Relaxed structures from a DFT study of PhSH adsorbed on amorphous Si2N2O with 1.7 NH2, 3.4 OH and 3.4 NH per nm²

They can include metastable forms and reference structures, such as a clean host or a free molecule. Learned potentials proposed many of the starting structures, and made any amorphous part.

A slab (C6H30N38O18SSi35), relaxed in r2SCAN+rVV10 with the first 43 atoms held:
128
Lattice="10.922 0 0 0.0679 10.7905 0 0 0 33" pbc="T T F"
H 0.708 9.594 5
H 10.115 7.177 5.79
N 0.896 10.101 5.853
H 7.609 5.787 5.981
H 4.85 7.588 6.139
H 3.106 3.447 6.18
H 0.412 4.178 6.151
H 6.426 8.573 6.28
H 3.903 5.499 6.486
H 7.761 3.693 6.649
O 9.733 1.228 6.785
H 4.053 0.94 6.923
N 7.094 8.241 6.956
Si 10.594 10.637 6.956
N 2.712 3.195 7.079
Si 4.576 6.609 7.206
Si 7.427 6.565 7.23
Si 10.137 7.73 7.165
N 9.49 9.339 7.226
N 7.232 0.273 7.261
Si 1.631 9.395 7.302
H 3.095 9.39 7.338
N 7.762 3.068 7.436
Si 1.142 3.917 7.402
H 6.286 0.528 7.525
Si 8.35 1.5 7.583
N 0.922 7.84 7.628
Si 3.59 1.934 7.909
Si 7.85 9.495 7.861
N 6.018 6.035 8.082
N 8.939 6.819 8.06
N 0.775 10.541 8.269
N 3.588 7.161 8.469
O 0.424 2.97 8.571
N 1.164 5.246 8.554
Si 1.85 6.815 8.665
O 4.874 2.335 8.835
O 2.588 1.441 9.069
Si 8.107 3.356 9.133
N 8.503 1.684 9.304
N 9.365 4.446 9.44
Si 9.002 6.091 9.548
Si 0.161 4.258 9.594
Si 1.458 0.44 9.608
N 7.655 9.658 9.61
Si 6.164 5.469 9.731
N 6.686 3.83 9.955
Si 3.831 7.176 10.189
Si 7.764 0.538 10.257
Si 5.565 2.567 10.291
O 10.334 6.615 10.286
N 2.1 7.258 10.346
O 2.45 10.035 10.269
N 7.525 6.315 10.394
O 4.798 5.894 10.501
N 0.432 1.04 10.887
N 6.265 1.108 10.972
O 4.38 8.374 11.144
Si 1.807 8.783 11.07
N 0.136 9.111 11.085
O 4.591 3.36 11.297
N 0.427 4.019 11.317
Si 7.96 9.206 11.315
N 8.795 10.727 11.537
Si 10.432 7.637 11.554
Si 10.463 10.618 11.682
Si 0.837 2.42 11.864
Si 8.018 6.416 12.034
N 8.835 7.921 11.987
N 2.452 2.223 12.334
N 6.629 9.325 12.405
Si 5.917 0.172 12.453
Si 3.682 3.366 12.608
Si 10.752 5.065 12.71
N 0.374 6.729 12.694
N 2.3 8.681 12.723
Si 3.973 8.973 12.664
N 8.99 5.152 12.751
N 4.305 10.677 12.76
O 3.188 4.814 13.115
O 10.887 2.159 13.249
N 6.899 6.463 13.306
O 10.704 10.491 13.321
Si 3.244 1.123 13.431
O 6.599 0.988 13.711
Si 6.426 8.095 13.694
O 6.755 3.717 13.754
Si 1.37 7.662 13.779
N 4.373 2.413 13.886
N 4.764 8.184 13.941
Si 7.697 5.03 13.963
N 0.62 4.562 14.146
Si 0.324 0.907 14.232
Si 6.033 2.378 14.35
H 4.23 7.445 14.395
H 10.881 9.19 14.4
N 1.999 0.692 14.523
Si 2.252 5.009 14.474
H 0.319 3.704 14.578
N 2.342 6.676 14.782
O 0.45 8.483 14.854
H 8.167 8.671 14.994
O 7.212 8.577 15.06
H 2.233 0.032 15.258
H 3.343 3.366 15.449
H 9.531 1.052 15.648
N 8.125 5.095 15.598
O 10.492 1.017 15.663
O 2.822 4.138 15.722
H 2.271 6.934 15.762
H 8.823 5.755 15.908
N 6.425 2.364 16.014
H 5.659 9.869 16.011
H 8.197 4.221 16.098
H 6.171 3.187 16.545
H 6.221 1.544 16.57
S 4.639 10.408 16.711
H 5.723 7.703 16.983
C 4.692 7.704 17.317
C 3.946 8.884 17.275
H 2.03 9.797 17.649
C 2.617 8.886 17.695
H 4.669 5.616 17.776
C 4.097 6.536 17.769
C 2.772 6.531 18.197
C 2.038 7.711 18.161
H 2.315 5.609 18.533
H 1.002 7.72 18.477

A slab (C6H30N38O18SSi35), relaxed in r2SCAN+rVV10 with the first 43 atoms held:
128
Lattice="10.922 0 0 0.0679 10.7905 0 0 0 33" pbc="T T F"
H 0.708 9.594 5
H 10.115 7.177 5.79
N 0.896 10.101 5.853
H 7.609 5.787 5.981
H 4.85 7.588 6.139
H 3.106 3.447 6.18
H 0.412 4.178 6.151
H 6.426 8.573 6.28
H 3.903 5.499 6.486
H 7.761 3.693 6.649
O 9.733 1.228 6.785
H 4.053 0.94 6.923
N 7.094 8.241 6.956
Si 10.594 10.637 6.956
N 2.712 3.195 7.079
Si 4.576 6.609 7.206
Si 7.427 6.565 7.23
Si 10.137 7.73 7.165
N 9.49 9.339 7.226
N 7.232 0.273 7.261
Si 1.631 9.395 7.302
H 3.095 9.39 7.338
N 7.762 3.068 7.436
Si 1.142 3.917 7.402
H 6.286 0.528 7.525
Si 8.35 1.5 7.583
N 0.922 7.84 7.628
Si 3.59 1.934 7.909
Si 7.85 9.495 7.861
N 6.018 6.035 8.082
N 8.939 6.819 8.06
N 0.775 10.541 8.269
N 3.588 7.161 8.469
O 0.424 2.97 8.571
N 1.164 5.246 8.554
Si 1.85 6.815 8.665
O 4.874 2.335 8.835
O 2.588 1.441 9.069
Si 8.107 3.356 9.133
N 8.503 1.684 9.304
N 9.365 4.446 9.44
Si 9.002 6.091 9.548
Si 0.161 4.258 9.594
Si 1.459 0.439 9.608
N 7.654 9.656 9.611
Si 6.164 5.468 9.731
N 6.686 3.829 9.955
Si 3.833 7.175 10.188
Si 7.764 0.536 10.254
Si 5.566 2.565 10.292
O 10.338 6.615 10.281
N 2.102 7.259 10.346
O 2.453 10.037 10.27
N 7.524 6.314 10.394
O 4.797 5.891 10.5
N 0.432 1.039 10.886
N 6.264 1.104 10.968
O 4.386 8.371 11.145
Si 1.812 8.784 11.071
N 0.14 9.111 11.085
O 4.596 3.357 11.304
N 0.43 4.016 11.316
Si 7.961 9.206 11.318
Si 10.433 7.636 11.549
N 8.796 10.726 11.534
Si 10.464 10.617 11.681
Si 0.839 2.417 11.863
Si 8.015 6.414 12.036
N 8.836 7.919 11.982
N 2.453 2.22 12.331
N 6.636 9.326 12.416
Si 5.926 0.175 12.456
Si 3.68 3.366 12.611
N 8.993 5.146 12.736
Si 10.753 5.065 12.703
N 0.375 6.728 12.688
N 2.307 8.681 12.724
Si 3.984 8.968 12.667
N 4.314 10.675 12.766
O 3.18 4.81 13.118
O 10.903 2.157 13.257
N 6.913 6.46 13.32
O 10.703 10.491 13.318
Si 3.244 1.119 13.422
O 6.608 1.012 13.697
Si 6.44 8.095 13.711
O 6.728 3.741 13.822
Si 1.369 7.663 13.774
N 4.362 2.412 13.893
Si 7.727 5.02 13.971
N 4.775 8.19 13.95
N 0.608 4.569 14.149
Si 0.332 0.899 14.234
Si 6.017 2.376 14.367
H 4.253 7.443 14.404
H 10.863 9.182 14.392
N 2.01 0.66 14.519
Si 2.243 5.012 14.475
H 0.314 3.702 14.566
N 2.335 6.678 14.777
O 0.442 8.483 14.844
H 8.203 8.486 15.039
O 7.244 8.562 15.071
H 2.267 10.703 15.181
H 3.361 3.396 15.454
N 8.309 5.051 15.556
H 9.545 1.036 15.652
O 10.506 1.008 15.666
O 2.791 4.132 15.727
H 9.201 5.476 15.761
H 2.286 6.946 15.756
N 6.352 2.276 16.04
H 8.114 4.269 16.163
H 6.255 1.377 16.49
H 6.004 3.006 16.648
H 6.473 7.036 16.572
H 5.35 9.031 16.77
S 5.583 6.131 17.014
C 4.433 8.642 17.197
H 3.484 10.559 17.305
C 4.306 7.271 17.431
C 3.373 9.493 17.482
C 3.117 6.771 17.97
C 2.178 8.997 17.993
H 3.011 5.707 18.144
C 2.061 7.634 18.242
H 1.349 9.664 18.192
H 1.139 7.232 18.644

A slab (C6H30N38O18SSi35), relaxed in r2SCAN+rVV10 with the first 43 atoms held:
128
Lattice="10.922 0 0 0.0679 10.7905 0 0 0 33" pbc="T T F"
H 0.708 9.594 5
H 10.115 7.177 5.79
N 0.896 10.101 5.853
H 7.609 5.787 5.981
H 4.85 7.588 6.139
H 3.106 3.447 6.18
H 0.412 4.178 6.151
H 6.426 8.573 6.28
H 3.903 5.499 6.486
H 7.761 3.693 6.649
O 9.733 1.228 6.785
H 4.053 0.94 6.923
N 7.094 8.241 6.956
Si 10.594 10.637 6.956
N 2.712 3.195 7.079
Si 4.576 6.609 7.206
Si 7.427 6.565 7.23
Si 10.137 7.73 7.165
N 9.49 9.339 7.226
N 7.232 0.273 7.261
Si 1.631 9.395 7.302
H 3.095 9.39 7.338
N 7.762 3.068 7.436
Si 1.142 3.917 7.402
H 6.286 0.528 7.525
Si 8.35 1.5 7.583
N 0.922 7.84 7.628
Si 3.59 1.934 7.909
Si 7.85 9.495 7.861
N 6.018 6.035 8.082
N 8.939 6.819 8.06
N 0.775 10.541 8.269
N 3.588 7.161 8.469
O 0.424 2.97 8.571
N 1.164 5.246 8.554
Si 1.85 6.815 8.665
O 4.874 2.335 8.835
O 2.588 1.441 9.069
Si 8.107 3.356 9.133
N 8.503 1.684 9.304
N 9.365 4.446 9.44
Si 9.002 6.091 9.548
Si 0.161 4.258 9.594
Si 1.458 0.439 9.608
N 7.656 9.657 9.61
Si 6.164 5.469 9.731
N 6.687 3.83 9.955
Si 3.831 7.176 10.189
Si 7.765 0.538 10.257
Si 5.566 2.567 10.29
O 10.334 6.615 10.287
N 2.1 7.258 10.346
O 2.45 10.035 10.27
N 7.525 6.314 10.394
O 4.798 5.894 10.501
N 0.431 1.039 10.886
N 6.265 1.107 10.971
O 4.38 8.374 11.144
Si 1.808 8.782 11.071
N 0.137 9.11 11.085
O 4.591 3.359 11.297
N 0.427 4.018 11.317
Si 7.961 9.206 11.315
N 8.796 10.726 11.537
Si 10.433 7.636 11.555
Si 10.464 10.617 11.682
Si 0.836 2.419 11.863
Si 8.018 6.415 12.035
N 8.835 7.92 11.987
N 2.451 2.221 12.331
N 6.629 9.324 12.404
Si 5.918 0.172 12.452
Si 3.68 3.366 12.605
Si 10.752 5.064 12.711
N 0.374 6.728 12.695
N 2.301 8.679 12.724
Si 3.974 8.972 12.665
N 8.99 5.151 12.751
N 4.306 10.677 12.76
O 3.185 4.813 13.113
O 10.887 2.158 13.248
N 6.901 6.463 13.308
O 10.706 10.49 13.321
Si 3.243 1.122 13.428
O 6.6 0.99 13.707
Si 6.429 8.095 13.694
O 6.746 3.721 13.76
Si 1.372 7.66 13.781
N 4.37 2.412 13.885
N 4.767 8.185 13.942
Si 7.699 5.027 13.965
N 0.619 4.561 14.147
Si 0.324 0.907 14.232
Si 6.029 2.377 14.349
H 4.235 7.446 14.398
H 10.885 9.189 14.404
N 1.999 0.694 14.524
Si 2.252 5.006 14.473
H 0.316 3.704 14.58
N 2.344 6.673 14.782
O 0.453 8.482 14.856
H 8.174 8.639 15.004
O 7.215 8.581 15.058
H 2.238 0.047 15.268
H 3.339 3.357 15.44
H 9.531 1.048 15.647
N 8.14 5.081 15.595
O 10.493 1.017 15.662
O 2.822 4.131 15.718
H 2.276 6.933 15.763
H 8.871 5.704 15.904
N 6.413 2.347 16.016
H 5.619 9.881 15.999
H 8.154 4.209 16.105
H 6.25 1.502 16.546
H 6.113 3.139 16.568
S 4.607 10.38 16.738
H 5.783 7.708 16.952
C 4.758 7.67 17.301
C 3.973 8.825 17.289
H 4.813 5.577 17.725
C 4.209 6.475 17.742
C 2.651 8.776 17.731
H 2.033 9.667 17.705
C 2.893 6.419 18.192
C 2.12 7.575 18.189
H 2.471 5.478 18.519
H 1.09 7.545 18.523

A slab (C6H30N38O18SSi35), relaxed in r2SCAN+rVV10 with the first 43 atoms held:
128
Lattice="10.922 0 0 0.0679 10.7905 0 0 0 33" pbc="T T F"
H 0.708 9.594 5
H 10.115 7.177 5.79
N 0.896 10.101 5.853
H 7.609 5.787 5.981
H 4.85 7.588 6.139
H 3.106 3.447 6.18
H 0.412 4.178 6.151
H 6.426 8.573 6.28
H 3.903 5.499 6.486
H 7.761 3.693 6.649
O 9.733 1.228 6.785
H 4.053 0.94 6.923
N 7.094 8.241 6.956
Si 10.594 10.637 6.956
N 2.712 3.195 7.079
Si 4.576 6.609 7.206
Si 7.427 6.565 7.23
Si 10.137 7.73 7.165
N 9.49 9.339 7.226
N 7.232 0.273 7.261
Si 1.631 9.395 7.302
H 3.095 9.39 7.338
N 7.762 3.068 7.436
Si 1.142 3.917 7.402
H 6.286 0.528 7.525
Si 8.35 1.5 7.583
N 0.922 7.84 7.628
Si 3.59 1.934 7.909
Si 7.85 9.495 7.861
N 6.018 6.035 8.082
N 8.939 6.819 8.06
N 0.775 10.541 8.269
N 3.588 7.161 8.469
O 0.424 2.97 8.571
N 1.164 5.246 8.554
Si 1.85 6.815 8.665
O 4.874 2.335 8.835
O 2.588 1.441 9.069
Si 8.107 3.356 9.133
N 8.503 1.684 9.304
N 9.365 4.446 9.44
Si 9.002 6.091 9.548
Si 0.161 4.258 9.594
Si 1.459 0.439 9.608
N 7.656 9.655 9.609
Si 6.164 5.468 9.731
N 6.686 3.829 9.955
Si 3.832 7.175 10.189
Si 7.764 0.536 10.254
Si 5.566 2.566 10.291
O 10.336 6.615 10.284
N 2.101 7.259 10.346
O 2.452 10.036 10.271
N 7.525 6.313 10.394
O 4.796 5.891 10.499
N 0.432 1.04 10.886
N 6.264 1.105 10.965
O 4.383 8.37 11.148
Si 1.811 8.783 11.072
N 0.139 9.111 11.088
O 4.598 3.357 11.307
N 0.427 4.017 11.317
Si 7.962 9.205 11.314
N 8.797 10.726 11.533
Si 10.433 7.636 11.552
Si 10.464 10.617 11.682
Si 0.838 2.418 11.863
Si 8.014 6.412 12.036
N 8.835 7.918 11.985
N 2.453 2.221 12.33
N 6.633 9.328 12.405
Si 5.923 0.175 12.451
Si 3.68 3.366 12.612
N 8.99 5.147 12.748
Si 10.752 5.064 12.708
N 0.375 6.727 12.69
N 2.306 8.682 12.726
Si 3.982 8.97 12.669
N 4.312 10.677 12.765
O 3.182 4.81 13.122
O 10.897 2.16 13.254
N 6.903 6.46 13.312
O 10.702 10.494 13.321
Si 3.241 1.12 13.423
O 6.607 1.01 13.693
Si 6.443 8.099 13.699
O 6.727 3.739 13.828
Si 1.367 7.664 13.776
N 4.361 2.412 13.894
Si 7.714 5.028 13.977
N 4.781 8.196 13.951
Si 0.329 0.905 14.234
N 0.612 4.568 14.15
Si 6.016 2.371 14.367
H 4.266 7.446 14.408
H 10.871 9.191 14.393
N 2.006 0.672 14.521
Si 2.246 5.013 14.479
H 0.314 3.707 14.578
N 2.337 6.68 14.778
O 0.438 8.483 14.844
H 8.238 8.516 14.973
O 7.28 8.572 15.04
H 2.272 10.75 15.218
H 3.355 3.396 15.465
N 8.25 5.084 15.578
H 9.542 1.04 15.653
O 10.504 1.015 15.666
O 2.797 4.143 15.735
H 9.109 5.558 15.813
H 2.324 6.97 15.751
N 6.352 2.259 16.04
H 8.089 4.282 16.17
H 6.285 1.351 16.478
H 6.46 7.224 16.598
H 5.992 2.97 16.662
H 5.623 9.367 16.683
H 3.875 0.356 17.027
S 5.475 6.479 17.128
C 4.647 9.125 17.087
C 3.693 10.117 17.268
C 4.337 7.798 17.395
C 2.421 9.809 17.744
C 3.07 7.489 17.901
H 1.676 10.586 17.862
H 2.828 6.461 18.15
C 2.12 8.49 18.063
H 1.135 8.233 18.436

A slab (H24N38O18Si35), relaxed in r2SCAN+rVV10 with the first 43 atoms held:
115
Lattice="10.922 0 0 0.0679 10.7905 0 0 0 29" pbc="T T F"
H 0.708 9.594 5
H 10.115 7.177 5.79
N 0.896 10.101 5.853
H 7.609 5.787 5.981
H 4.85 7.588 6.139
H 3.106 3.447 6.18
H 0.412 4.178 6.151
H 6.426 8.573 6.28
H 3.903 5.499 6.486
H 7.761 3.693 6.649
O 9.733 1.228 6.785
H 4.053 0.94 6.923
N 7.094 8.241 6.956
Si 10.594 10.637 6.956
N 2.712 3.195 7.079
Si 4.576 6.609 7.206
Si 7.427 6.565 7.23
Si 10.137 7.73 7.165
N 9.49 9.339 7.226
N 7.232 0.273 7.261
Si 1.631 9.395 7.302
H 3.095 9.39 7.338
N 7.762 3.068 7.436
Si 1.142 3.917 7.402
H 6.286 0.528 7.525
Si 8.35 1.5 7.583
N 0.922 7.84 7.628
Si 3.59 1.934 7.909
Si 7.85 9.495 7.861
N 6.018 6.035 8.082
N 8.939 6.819 8.06
N 0.775 10.541 8.269
N 3.588 7.161 8.469
O 0.424 2.97 8.571
N 1.164 5.246 8.554
Si 1.85 6.815 8.665
O 4.874 2.335 8.835
O 2.588 1.441 9.069
Si 8.107 3.356 9.133
N 8.503 1.684 9.304
N 9.365 4.446 9.44
Si 9.002 6.091 9.548
Si 0.161 4.258 9.594
Si 1.459 0.438 9.608
N 7.656 9.655 9.61
Si 6.165 5.468 9.732
N 6.687 3.829 9.954
Si 3.833 7.173 10.188
Si 7.766 0.535 10.253
Si 5.568 2.565 10.289
O 10.337 6.614 10.285
N 2.102 7.257 10.347
O 2.453 10.035 10.271
N 7.525 6.313 10.397
O 4.796 5.889 10.499
N 0.431 1.038 10.885
N 6.263 1.103 10.961
O 4.387 8.367 11.147
Si 1.812 8.781 11.071
N 0.141 9.109 11.087
O 4.596 3.358 11.299
N 0.425 4.019 11.317
Si 7.958 9.206 11.319
N 8.797 10.726 11.534
Si 10.432 7.636 11.552
Si 10.464 10.615 11.682
Si 0.833 2.418 11.86
Si 8.011 6.417 12.041
N 8.835 7.92 11.984
N 2.45 2.225 12.325
Si 5.923 0.174 12.447
N 6.629 9.327 12.41
Si 3.679 3.369 12.602
Si 10.747 5.064 12.709
N 0.373 6.728 12.694
N 2.313 8.673 12.723
Si 3.989 8.97 12.666
N 8.987 5.15 12.751
N 4.309 10.679 12.756
O 3.18 4.817 13.109
O 10.893 2.158 13.25
N 6.907 6.47 13.325
O 10.71 10.486 13.319
Si 3.242 1.123 13.413
O 6.608 1.013 13.681
Si 6.445 8.11 13.728
O 6.723 3.739 13.807
Si 1.376 7.659 13.773
N 4.36 2.415 13.884
Si 7.709 5.029 13.979
N 4.776 8.209 13.964
N 0.615 4.562 14.147
Si 0.326 0.904 14.229
Si 6.018 2.373 14.353
H 4.253 7.46 14.412
H 10.88 9.179 14.418
N 2.007 0.68 14.516
Si 2.248 5.003 14.469
H 0.3 3.716 14.593
N 2.344 6.672 14.789
O 0.47 8.482 14.86
H 8.199 8.441 15.078
O 7.25 8.586 15.07
H 2.271 10.756 15.209
H 3.338 3.367 15.446
N 8.218 5.047 15.585
H 9.54 1.001 15.653
O 10.502 1.011 15.661
O 2.821 4.141 15.72
H 2.219 6.917 15.764
H 9.006 5.597 15.888
N 6.361 2.252 16.023
H 8.088 4.22 16.147
H 6.284 1.337 16.443
H 5.992 2.95 16.654
